Relaxed structures: Mo(110) on VN(110) (rock salt structure)

The metal film is strained to fit the substrate, and the learned potential PET-MAD placed it. DFT then relaxed the substrate's upper half and the film's two nearest planes, with the rest of the film rigid.

The substrate's slab alone (24 N and 24 V atoms), relaxed in r2SCAN+rVV10:
48
Lattice="2.894 4.0927 0 -8.682 4.0927 0 0 0 27.0326" pbc="T T F"
N -7.23 4.094 5.5
N -4.336 4.094 5.5
N -1.442 4.094 5.5
N 1.452 4.094 5.5
V -4.337 2.047 5.753
V -1.443 2.047 5.753
V -7.231 6.14 5.753
V -4.337 6.14 5.753
V -8.674 4.089 6.801
V -5.78 4.089 6.801
V -2.886 4.089 6.801
V 0.008 4.089 6.801
N -2.891 2.043 6.971
N 0.003 2.043 6.971
N -5.785 6.136 6.971
N -2.891 6.136 6.971
V -4.341 2.046 8.432
V -1.447 2.046 8.432
V 1.447 2.046 8.432
N -7.235 4.093 8.432
N -4.341 4.093 8.432
N -1.447 4.093 8.432
N 1.447 4.093 8.432
V -4.341 6.139 8.432
V 0.014 4.028 9.819
V -2.905 4.155 9.813
V -5.798 4.257 9.792
V -5.781 8.023 9.798
N -2.895 2.045 9.864
N 0.009 1.995 9.905
N -5.788 6.139 9.899
N -2.905 6.189 9.902
N -7.236 4.092 11.327
N -4.312 4.128 11.314
N -1.449 4.091 11.301
N 1.416 4.056 11.318
V -1.547 2.019 11.402
V -4.244 2.071 11.4
V 1.333 2.026 11.609
V -4.234 6.157 11.606
V -5.75 4.24 12.522
V -5.828 8.033 12.525
V -2.854 3.89 12.564
V -0.044 4.297 12.565
N -0.055 1.989 12.737
N -2.844 6.179 12.735
N -2.896 2.048 12.941
N -5.79 6.136 12.866

The substrate's slab alone (24 N and 24 V atoms), relaxed in r2SCAN+rVV10:
48
Lattice="2.894 4.0927 0 -8.682 4.0927 0 0 0 27.0326" pbc="T T F"
N -7.23 4.094 5.5
N -4.336 4.094 5.5
N -1.442 4.094 5.5
N 1.452 4.094 5.5
V -4.337 2.047 5.753
V -1.443 2.047 5.753
V -7.231 6.14 5.753
V -4.337 6.14 5.753
V -8.674 4.089 6.801
V -5.78 4.089 6.801
V -2.886 4.089 6.801
V 0.008 4.089 6.801
N -2.891 2.043 6.971
N 0.003 2.043 6.971
N -5.785 6.136 6.971
N -2.891 6.136 6.971
V -4.341 2.046 8.432
V -1.447 2.046 8.432
V 1.447 2.046 8.432
N -7.235 4.093 8.432
N -4.341 4.093 8.432
N -1.447 4.093 8.432
N 1.447 4.093 8.432
V -4.341 6.139 8.432
V -5.787 4.085 9.808
V -2.893 4.085 9.808
V 0.001 4.085 9.808
V -5.787 8.178 9.808
N -2.895 2.041 9.896
N -0.001 2.041 9.896
N -5.789 6.134 9.896
N -2.895 6.134 9.896
N -7.237 4.088 11.311
N -4.343 4.088 11.311
N -1.449 4.088 11.311
N 1.445 4.088 11.311
V -1.452 2.043 11.51
V 1.442 2.043 11.51
V -4.346 6.135 11.51
V -1.452 6.135 11.51
V -5.791 4.089 12.535
V -2.897 4.089 12.535
V -0.003 4.089 12.535
V 2.891 4.089 12.535
N -2.897 2.043 12.806
N -0.003 2.043 12.806
N -5.791 6.136 12.806
N -2.897 6.136 12.806

The strained film alone (28 Mo atoms), relaxed in r2SCAN+rVV10:
28
Lattice="2.894 4.0927 0 -8.682 4.0927 0 0 0 27.0326" pbc="T T F"
Mo 0.475 1.193 15.144
Mo -1.592 2.947 15.144
Mo -6.139 3.531 15.144
Mo 0.889 4.116 15.144
Mo -3.659 4.701 15.144
Mo -1.178 5.87 15.144
Mo -5.726 6.455 15.144
Mo -1.798 1.485 17.299
Mo 0.682 2.654 17.299
Mo -3.865 3.239 17.299
Mo -1.385 4.409 17.299
Mo -5.933 4.993 17.299
Mo -3.452 6.162 17.299
Mo -5.519 7.917 17.299
Mo 0.476 1.194 19.534
Mo -1.591 2.948 19.534
Mo -6.139 3.532 19.534
Mo 0.89 4.117 19.534
Mo -3.658 4.702 19.534
Mo -1.177 5.871 19.534
Mo -5.725 6.456 19.534
Mo -1.798 1.486 21.756
Mo 0.683 2.655 21.756
Mo -3.865 3.24 21.756
Mo -1.384 4.409 21.756
Mo -5.932 4.994 21.756
Mo -3.451 6.163 21.756
Mo -5.519 7.918 21.756
